Relaxed structures: P-3m1 ZrSe2(0001) on Pnnm RuP2(010)

7 cells of ZrSe2(0001) on 6 of RuP2(010), with [1-540] along [103]; the film is strained by +1.7% and −0.4% in the plane and +0.0% along its normal. The learned potential PET-MAD placed the film on the substrate, for up to three pairs of terminations. DFT then relaxed up to 6 Å on each side of the interface, with the rest of the substrate held and the rest of the film rigid, and the same atoms of each slab alone.

The interface (96 P, 48 Ru, 56 Se and 28 Zr atoms), relaxed in r2SCAN+rVV10:
228
Lattice="8.6668 5.1046 0 -8.6668 5.1046 0 0 0 60.48" pbc="T T F"
P -5.778 4.296 7.569
P -2.889 4.296 7.569
P 0 4.296 7.569
P 2.889 4.296 7.569
P 5.778 4.296 7.569
P 0 9.4 7.569
Ru -4.335 2.588 8.367
Ru -1.447 2.588 8.367
Ru 1.442 2.588 8.367
Ru 4.331 2.588 8.367
Ru -1.447 7.693 8.367
Ru 1.442 7.693 8.367
P 0 0.857 9.021
P -5.778 5.961 9.021
P -2.889 5.961 9.021
P 0 5.961 9.021
P 2.889 5.961 9.021
P 5.778 5.961 9.021
P -4.332 3.389 10.46
P -1.443 3.389 10.46
P 1.446 3.389 10.46
P 4.335 3.389 10.46
P -1.443 8.493 10.46
P 1.446 8.493 10.46
Ru 0.001 0.003 11.232
Ru -5.776 5.107 11.232
Ru -2.888 5.107 11.232
Ru 0.001 5.107 11.232
Ru 2.89 5.107 11.232
Ru 5.779 5.107 11.232
P -1.442 1.716 11.948
P 1.447 1.716 11.948
P -4.331 6.821 11.948
P -1.442 6.821 11.948
P 1.447 6.821 11.948
P 4.336 6.821 11.948
P -5.778 4.277 13.414
P -2.889 4.277 13.414
P 0 4.277 13.414
P 2.889 4.277 13.414
P 5.778 4.277 13.414
P 0 9.381 13.414
Ru -4.333 2.552 14.159
Ru -1.444 2.552 14.159
Ru 1.445 2.552 14.159
Ru 4.333 2.552 14.159
Ru -1.444 7.657 14.159
Ru 1.444 7.657 14.159
P 0 0.828 14.903
P -5.778 5.933 14.903
P -2.889 5.933 14.903
P 0 5.933 14.903
P 2.889 5.933 14.903
P 5.778 5.933 14.903
P -4.333 3.38 16.36
P -1.444 3.38 16.36
P 1.445 3.38 16.36
P 4.333 3.38 16.36
P -1.445 8.485 16.36
P 1.445 8.485 16.36
Ru 0 0 17.104
Ru -5.778 5.105 17.104
Ru -2.889 5.105 17.104
Ru 0 5.105 17.104
Ru 2.889 5.105 17.104
Ru 5.778 5.105 17.104
P -1.445 1.724 17.848
P 1.444 1.724 17.848
P -4.333 6.829 17.848
P -1.445 6.829 17.848
P 1.444 6.829 17.848
P 4.333 6.829 17.848
P -5.778 4.277 19.306
P -2.889 4.277 19.306
P 0 4.277 19.306
P 2.889 4.277 19.306
P 5.778 4.277 19.306
P 0 9.381 19.306
Ru -4.333 2.552 20.05
Ru -1.444 2.552 20.05
Ru 1.445 2.552 20.05
Ru 4.333 2.552 20.05
Ru -1.444 7.657 20.05
Ru 1.444 7.657 20.05
P 0 0.828 20.794
P -5.778 5.933 20.794
P -2.889 5.933 20.794
P 0 5.933 20.794
P 2.889 5.933 20.794
P 5.778 5.933 20.794
P -4.333 3.38 22.251
P -1.444 3.38 22.251
P 1.445 3.38 22.251
P 4.333 3.38 22.251
P -1.445 8.485 22.251
P 1.445 8.485 22.251
Ru 0 0 22.996
Ru -5.778 5.105 22.996
Ru -2.889 5.105 22.996
Ru 0 5.105 22.996
Ru 2.889 5.105 22.996
Ru 5.778 5.105 22.996
P -1.445 1.724 23.74
P 1.444 1.724 23.74
P -4.333 6.829 23.74
P -1.445 6.829 23.74
P 1.444 6.829 23.74
P 4.333 6.829 23.74
P -2.884 4.242 25.166
P -5.788 4.273 25.195
P -0.004 4.263 25.189
P 2.893 4.255 25.187
P 5.769 4.268 25.183
P 0.014 9.365 25.189
Ru -1.437 2.53 25.944
Ru 1.431 2.55 25.939
Ru -4.321 7.64 25.938
Ru -1.444 7.665 25.936
Ru 4.32 7.657 25.933
Ru 1.455 7.635 25.972
P -2.882 5.928 26.628
P 0.015 0.809 26.693
P 0.004 5.939 26.672
P 2.897 5.902 26.698
P 5.755 5.925 26.682
P -5.792 5.953 26.685
P -4.338 3.488 28.038
P -1.439 3.428 28.078
P 1.43 3.407 28.111
P 4.404 3.407 28.133
P -1.486 8.642 28.103
P 1.461 8.576 28.173
Ru -2.874 5.156 28.729
Ru 2.86 5.021 28.81
Ru -8.602 5.126 28.84
Ru -5.731 5.224 28.833
Ru -0.047 5.185 28.843
Ru 5.699 5.224 28.824
P -1.49 6.874 29.338
P 1.572 6.748 29.458
P 1.342 1.782 29.603
P -4.254 6.868 29.598
P 4.624 7.141 29.639
P -1.637 1.914 29.656
Se -0.55 4.347 31.238
Se 2.853 3.739 31.267
Se -4.923 4.561 31.264
Se 5.515 5.371 31.546
Se 0.349 10 31.513
Se -1.726 7.512 31.586
Se 1.714 6.885 31.783
Zr -2.801 2.924 31.914
Zr 0.847 2.304 32.287
Zr -4.199 6.875 32.358
Zr -6.511 3.925 33.327
Zr 3.411 5.264 33.32
Zr 7.17 4.649 33.407
Zr -0.429 5.935 33.35
Se -2.747 5.17 34.022
Se -1.21 1.983 34.072
Se -6.199 6.341 34.186
Se 4.055 7.571 34.342
Se 5.008 3.582 34.531
Se 1.283 4.401 34.54
Se 0.116 8.159 34.793
Se 2.959 3.034 37.579
Se -0.755 3.764 37.579
Se -4.47 4.493 37.579
Se -8.184 5.222 37.579
Se 5.435 5.951 37.579
Se 1.721 6.681 37.579
Se -1.994 7.41 37.579
Zr 0.893 2.302 39.138
Zr -2.821 3.031 39.138
Zr 7.084 4.49 39.138
Zr 3.369 5.219 39.138
Zr -0.345 5.948 39.138
Zr -4.059 6.678 39.138
Zr 2.131 8.865 39.138
Se -1.177 1.565 40.695
Se 5.013 3.752 40.695
Se 1.299 4.482 40.695
Se -2.415 5.211 40.695
Se -6.13 5.94 40.695
Se 3.775 7.399 40.695
Se 0.061 8.128 40.695
Se 2.959 3.034 43.773
Se -0.755 3.764 43.773
Se -4.47 4.493 43.773
Se -8.184 5.222 43.773
Se 5.435 5.951 43.773
Se 1.721 6.681 43.773
Se -1.994 7.41 43.773
Zr 0.893 2.302 45.332
Zr -2.821 3.031 45.332
Zr 7.084 4.49 45.332
Zr 3.369 5.219 45.332
Zr -0.345 5.948 45.332
Zr -4.059 6.678 45.332
Zr 2.131 8.865 45.332
Se -1.177 1.565 46.889
Se 5.013 3.752 46.889
Se 1.299 4.482 46.889
Se -2.415 5.211 46.889
Se -6.13 5.94 46.889
Se 3.775 7.399 46.889
Se 0.061 8.128 46.889
Se 2.941 3.024 49.904
Se -0.773 3.753 49.904
Se -4.488 4.482 49.904
Se -8.202 5.212 49.904
Se 5.417 5.941 49.904
Se 1.703 6.67 49.904
Se -2.011 7.399 49.904
Zr 0.872 2.282 51.45
Zr -2.843 3.011 51.45
Zr 7.062 4.47 51.45
Zr 3.348 5.199 51.45
Zr -0.367 5.928 51.45
Zr -4.081 6.657 51.45
Zr 2.11 8.845 51.45
Se -1.195 1.55 52.999
Se 4.995 3.738 52.999
Se 1.281 4.467 52.999
Se -2.433 5.196 52.999
Se -6.148 5.925 52.999
Se 3.757 7.384 52.999
Se 0.043 8.113 52.999

The strained slab of P-3m1 ZrSe2(0001) alone (56 Se and 28 Zr atoms), relaxed in r2SCAN+rVV10:
84
Lattice="8.6668 5.1046 0 -8.6668 5.1046 0 0 0 34.56" pbc="T T F"
Se 2.954 3.019 6.493
Se -0.761 3.748 6.493
Se -4.475 4.477 6.493
Se -8.19 5.206 6.493
Se 5.43 5.936 6.493
Se 1.715 6.665 6.492
Se -1.999 7.394 6.493
Zr 0.882 2.28 8.046
Zr -2.832 3.009 8.046
Zr 7.073 4.468 8.046
Zr 3.358 5.197 8.046
Zr -0.356 5.926 8.045
Zr -4.07 6.655 8.046
Zr 2.12 8.843 8.045
Se -1.184 1.546 9.6
Se 5.006 3.734 9.6
Se 1.292 4.463 9.6
Se -2.422 5.192 9.6
Se -6.137 5.921 9.6
Se 3.768 7.38 9.6
Se 0.054 8.109 9.599
Se 2.939 2.994 12.625
Se -0.776 3.724 12.625
Se -4.49 4.453 12.625
Se -8.204 5.182 12.625
Se 5.415 5.911 12.625
Se 1.701 6.64 12.625
Se -2.014 7.37 12.625
Zr 0.873 2.262 14.184
Zr -2.841 2.991 14.184
Zr 7.063 4.45 14.184
Zr 3.349 5.179 14.184
Zr -0.365 5.908 14.184
Zr -4.08 6.637 14.184
Zr 2.111 8.825 14.184
Se -1.197 1.525 15.741
Se 4.993 3.712 15.741
Se 1.279 4.441 15.741
Se -2.435 5.171 15.741
Se -6.15 5.9 15.741
Se 3.755 7.358 15.741
Se 0.041 8.088 15.741
Se 2.939 2.994 18.819
Se -0.776 3.724 18.819
Se -4.49 4.453 18.819
Se -8.204 5.182 18.819
Se 5.415 5.911 18.819
Se 1.701 6.64 18.819
Se -2.014 7.37 18.819
Zr 0.873 2.262 20.378
Zr -2.841 2.991 20.378
Zr 7.063 4.45 20.378
Zr 3.349 5.179 20.378
Zr -0.365 5.908 20.378
Zr -4.08 6.637 20.378
Zr 2.111 8.825 20.378
Se -1.197 1.525 21.935
Se 4.993 3.712 21.935
Se 1.279 4.441 21.935
Se -2.435 5.171 21.935
Se -6.15 5.9 21.935
Se 3.755 7.358 21.935
Se 0.041 8.088 21.935
Se 2.921 2.984 24.951
Se -0.793 3.713 24.951
Se -4.508 4.442 24.951
Se -8.222 5.171 24.951
Se 5.397 5.901 24.951
Se 1.683 6.63 24.951
Se -2.031 7.359 24.951
Zr 0.851 2.242 26.497
Zr -2.863 2.971 26.497
Zr 7.042 4.429 26.497
Zr 3.328 5.159 26.497
Zr -0.387 5.888 26.497
Zr -4.101 6.617 26.497
Zr 2.09 8.805 26.497
Se -1.215 1.51 28.046
Se 4.975 3.697 28.046
Se 1.261 4.427 28.046
Se -2.453 5.156 28.046
Se -6.168 5.885 28.046
Se 3.737 7.344 28.046
Se 0.023 8.073 28.046
